Relaxed structures: P-3m1 MgBr2(0001) on F-43m GaN(110)

7 cells of MgBr2(0001) on 6 of GaN(110), with [1-100] along [1-10]; the film is strained by +0.8% and −4.0% in the plane and +1.3% along its normal. The learned potential PET-MAD placed the film on the substrate, for up to three pairs of terminations. DFT then relaxed up to 6 Å on each side of the interface, with the rest of the substrate held and the rest of the film rigid, and the same atoms of each slab alone.

The interface (42 Br, 72 Ga, 21 Mg and 72 N atoms), relaxed in r2SCAN+rVV10:
207
Lattice="-6.359 0 0 -3.1795 -13.4896 0 0 0 50.4" pbc="T T F"
N -6.356 -10.128 7.153
N -3.177 -10.128 7.153
N -6.356 -5.631 7.153
N -3.177 -5.631 7.153
N -6.356 -1.135 7.153
N -3.177 -1.135 7.153
Ga -7.947 -11.024 7.381
Ga -4.767 -11.024 7.381
Ga -4.767 -6.527 7.381
Ga -1.588 -6.527 7.381
Ga -4.767 -2.031 7.381
Ga -1.588 -2.031 7.381
Ga -6.357 -13.474 8.711
Ga -3.178 -13.474 8.711
Ga -6.357 -8.978 8.711
Ga -3.178 -8.978 8.711
Ga -6.357 -4.481 8.711
Ga -3.178 -4.481 8.711
N -7.947 -12.374 8.751
N -4.768 -12.374 8.751
N -7.947 -7.877 8.751
N -4.768 -7.877 8.751
N -4.768 -3.381 8.751
N -1.588 -3.381 8.751
N -6.358 -10.108 10.335
N -3.179 -10.108 10.335
N -6.358 -5.611 10.335
N -3.179 -5.611 10.335
N -6.358 -1.115 10.335
N -3.179 -1.115 10.335
Ga -7.948 -11.232 10.363
Ga -4.768 -11.232 10.363
Ga -4.768 -6.735 10.363
Ga -1.589 -6.735 10.363
Ga -4.768 -2.239 10.363
Ga -1.589 -2.239 10.363
N -7.949 -12.365 11.928
N -4.769 -12.365 11.928
Ga -6.359 -8.993 11.928
Ga -3.18 -8.993 11.928
N -7.949 -7.869 11.928
N -4.769 -7.869 11.928
Ga -6.359 -4.497 11.928
Ga -3.18 -4.497 11.928
N -4.769 -3.372 11.928
N -1.59 -3.372 11.928
Ga -3.179 0 11.928
Ga 0 0 11.928
Ga -7.949 -11.241 13.518
Ga -4.769 -11.241 13.518
N -6.359 -10.117 13.518
N -3.179 -10.117 13.518
Ga -4.769 -6.745 13.518
Ga -1.59 -6.745 13.518
N -6.359 -5.621 13.518
N -3.179 -5.621 13.518
Ga -4.769 -2.248 13.518
Ga -1.59 -2.248 13.518
N -6.359 -1.124 13.518
N -3.179 -1.124 13.518
N -7.949 -12.365 15.108
N -4.769 -12.365 15.108
Ga -6.359 -8.993 15.108
Ga -3.18 -8.993 15.108
N -7.949 -7.869 15.108
N -4.769 -7.869 15.108
Ga -6.359 -4.497 15.108
Ga -3.18 -4.497 15.108
N -4.769 -3.372 15.108
N -1.59 -3.372 15.108
Ga -3.179 0 15.108
Ga 0 0 15.108
Ga -7.949 -11.241 16.698
Ga -4.769 -11.241 16.698
N -6.359 -10.117 16.698
N -3.179 -10.117 16.698
Ga -4.769 -6.745 16.698
Ga -1.59 -6.745 16.698
N -6.359 -5.621 16.698
N -3.179 -5.621 16.698
Ga -4.769 -2.248 16.698
Ga -1.59 -2.248 16.698
N -6.359 -1.124 16.698
N -3.179 -1.124 16.698
N -7.949 -12.365 18.288
N -4.769 -12.365 18.288
Ga -6.359 -8.993 18.288
Ga -3.18 -8.993 18.288
N -7.949 -7.869 18.288
N -4.769 -7.869 18.288
Ga -6.359 -4.497 18.288
Ga -3.18 -4.497 18.288
N -4.769 -3.372 18.288
N -1.59 -3.372 18.288
Ga -3.179 0 18.288
Ga 0 0 18.288
Ga -7.949 -11.244 19.876
Ga -4.77 -11.244 19.876
N -6.359 -10.121 19.873
N -3.18 -10.122 19.871
Ga -4.77 -6.747 19.876
Ga -1.59 -6.748 19.876
N -6.36 -5.625 19.871
N -3.18 -5.624 19.872
Ga -4.769 -2.251 19.876
Ga -1.591 -2.251 19.877
N -6.36 -1.129 19.87
N -3.18 -1.127 19.873
Ga -6.36 -13.486 21.448
Ga -3.18 -13.484 21.439
Ga -6.36 -8.989 21.446
Ga -3.18 -8.988 21.44
Ga -6.36 -4.491 21.442
Ga -3.18 -4.493 21.445
N -7.949 -12.362 21.462
N -4.77 -12.362 21.462
N -7.95 -7.865 21.462
N -4.77 -7.865 21.461
N -4.769 -3.369 21.462
N -1.591 -3.369 21.462
N -6.36 -1.138 23.049
Ga -7.949 -11.232 23.088
Ga -4.772 -11.232 23.088
N -6.36 -10.131 23.057
N -3.181 -10.132 23.051
Ga -4.773 -6.736 23.088
Ga -1.589 -6.736 23.089
N -6.36 -5.634 23.052
N -3.181 -5.637 23.057
Ga -4.771 -2.239 23.088
Ga -1.59 -2.239 23.089
N -3.181 -1.139 23.06
Ga -6.361 -13.286 24.445
Ga -3.181 -13.277 24.416
Ga -6.36 -8.792 24.443
Ga -3.181 -8.781 24.42
Ga -6.36 -4.29 24.428
Ga -3.181 -4.289 24.433
N -7.951 -12.376 24.647
N -4.771 -12.376 24.646
N -7.949 -7.88 24.648
N -4.772 -7.88 24.646
N -4.772 -3.383 24.646
N -1.59 -3.384 24.647
Br -6.376 -10.014 27.536
Br -3.21 -11.93 27.621
Br -3.212 -8.106 27.642
Br -6.376 -6.143 27.551
Br -3.208 -4.275 27.612
Br -6.383 -2.286 27.582
Br -3.202 -0.409 27.559
Mg -7.441 -11.943 29.08
Mg -4.249 -10.024 29.129
Mg -7.428 -8.088 29.086
Mg -4.264 -6.172 29.126
Mg -1.058 -4.237 29.094
Mg -4.268 -2.315 29.096
Mg -1.057 -0.385 29.105
Br -5.318 -11.952 30.616
Br -8.457 -10.021 30.633
Br -5.317 -8.095 30.634
Br -2.108 -6.165 30.628
Br -5.301 -4.235 30.635
Br -2.126 -2.312 30.613
Br -5.285 -0.383 30.629
Br -3.119 -11.947 33.925
Br -6.299 -10.02 33.925
Br -3.119 -8.093 33.925
Br -6.299 -6.165 33.925
Br -3.119 -4.239 33.925
Br -6.299 -2.311 33.925
Br -3.119 -0.384 33.925
Mg -7.347 -11.946 35.443
Mg -4.168 -10.019 35.443
Mg -7.347 -8.092 35.443
Mg -4.168 -6.165 35.443
Mg -7.347 -4.238 35.443
Mg -4.168 -2.311 35.443
Mg -0.988 -0.384 35.443
Br -5.217 -11.947 36.96
Br -8.396 -10.02 36.96
Br -5.217 -8.093 36.96
Br -2.037 -6.166 36.96
Br -5.217 -4.239 36.96
Br -2.037 -2.311 36.96
Br -5.217 -0.384 36.96
Br -3.071 -11.951 40.269
Br -6.25 -10.024 40.269
Br -3.071 -8.097 40.269
Br -6.25 -6.17 40.269
Br -3.071 -4.243 40.269
Br -6.25 -2.316 40.269
Br -3.071 -0.389 40.269
Mg -7.298 -11.951 41.789
Mg -4.119 -10.024 41.789
Mg -7.298 -8.097 41.789
Mg -4.119 -6.17 41.789
Mg -7.298 -4.243 41.789
Mg -4.119 -2.316 41.789
Mg -0.939 -0.389 41.789
Br -5.162 -11.951 43.316
Br -8.341 -10.024 43.316
Br -5.162 -8.097 43.316
Br -1.982 -6.17 43.316
Br -5.162 -4.243 43.316
Br -1.982 -2.316 43.316
Br -5.162 -0.389 43.316

The strained slab of P-3m1 MgBr2(0001) alone (42 Br and 21 Mg atoms), relaxed in r2SCAN+rVV10:
63
Lattice="-6.359 0 0 -3.1795 -13.4896 0 0 0 28.8" pbc="T T F"
Br -3.223 -11.949 6.552
Br -6.403 -10.022 6.553
Br -3.224 -8.096 6.551
Br -6.406 -6.169 6.557
Br -3.224 -4.239 6.553
Br -6.403 -2.311 6.554
Br -3.224 -0.383 6.553
Mg -7.45 -11.942 8.083
Mg -4.269 -10.023 8.081
Mg -7.451 -8.094 8.083
Mg -4.271 -6.167 8.081
Mg -1.091 -4.238 8.082
Mg -4.27 -2.309 8.08
Mg -1.091 -0.384 8.082
Br -5.311 -11.944 9.598
Br -8.494 -10.018 9.603
Br -5.314 -8.091 9.601
Br -2.135 -6.167 9.599
Br -5.312 -4.24 9.598
Br -2.131 -2.311 9.6
Br -5.312 -0.384 9.599
Br -3.055 -11.945 12.858
Br -6.235 -10.018 12.858
Br -3.055 -8.091 12.858
Br -6.235 -6.164 12.858
Br -3.055 -4.237 12.858
Br -6.235 -2.31 12.858
Br -3.055 -0.383 12.858
Mg -7.284 -11.944 14.377
Mg -4.104 -10.017 14.377
Mg -7.284 -8.09 14.377
Mg -4.104 -6.163 14.377
Mg -7.284 -4.236 14.377
Mg -4.104 -2.309 14.377
Mg -0.925 -0.382 14.377
Br -5.153 -11.945 15.894
Br -8.333 -10.018 15.894
Br -5.153 -8.091 15.894
Br -1.974 -6.164 15.894
Br -5.153 -4.237 15.894
Br -1.974 -2.31 15.894
Br -5.153 -0.383 15.894
Br -3.007 -11.95 19.203
Br -6.187 -10.023 19.203
Br -3.007 -8.095 19.203
Br -6.187 -6.168 19.203
Br -3.007 -4.241 19.203
Br -6.187 -2.314 19.203
Br -3.007 -0.387 19.203
Mg -7.235 -11.949 20.723
Mg -4.055 -10.022 20.723
Mg -7.235 -8.095 20.723
Mg -4.055 -6.168 20.723
Mg -7.235 -4.241 20.723
Mg -4.055 -2.314 20.723
Mg -0.876 -0.387 20.723
Br -5.098 -11.95 22.25
Br -8.278 -10.023 22.25
Br -5.098 -8.095 22.25
Br -1.919 -6.168 22.25
Br -5.098 -4.241 22.25
Br -1.919 -2.314 22.25
Br -5.098 -0.387 22.25
